Relaxed crystal structures

ZnGa2GeP4 (I-4), relaxed in r2SCAN:
{"group": "I-4", "cell": {"a": 5.433, "c": 10.876}, "sites": [["Ga", "2a", 0, 0, 0], ["Ge", "2b", 0, 0, 0.5], ["Ga", "2c", 0, 0.5, 0.25], ["Zn", "2d", 0, 0.5, 0.75], ["P", "8g", 0.2523, 0.253, 0.8742]]}

ZnGa3GeP5 (C2221), relaxed in r2SCAN:
{"group": "C222_1", "cell": {"a": 5.453, "b": 27.05, "c": 5.452}, "sites": [["Zn", "4b", 0, 0.651, 0.25], ["Ge", "4b", 0, 0.8504, 0.25], ["Ga", "4b", 0, 0.0497, 0.25], ["Ga", "4b", 0, 0.2499, 0.25], ["Ga", "4b", 0, 0.449, 0.25], ["P", "4a", 0.7448, 0, 0], ["P", "8c", 0.2493, 0.1007, 1.0013], ["P", "8c", 0.7532, 0.1998, 0.9961]]}

ZnB4P4 (R3m), relaxed in r2SCAN:
{"group": "R3m", "cell": {"a": 3.192, "c": 38.042}, "sites": [["Zn", "3a", 0, 0, 0.9376], ["B", "3a", 0, 0, 0.349], ["B", "3a", 0, 0, 0.752], ["B", "3a", 0, 0, 0.7982], ["B", "3a", 0, 0, 0.2006], ["P", "3a", 0, 0, -0.0012], ["P", "3a", 0, 0, 0.4009], ["P", "3a", 0, 0, 0.149], ["P", "3a", 0, 0, 0.5527]]}

ZnB4P4 (R-3m), relaxed in r2SCAN:
{"group": "R-3m", "cell": {"a": 3.192, "c": 38.903}, "sites": [["Zn", "3a", 0, 0, 0], ["P", "6c", 0, 0, 0.0594], ["B", "6c", 0, 0, 0.7427], ["P", "6c", 0, 0, 0.7934], ["B", "6c", 0, 0, 0.4775]]}
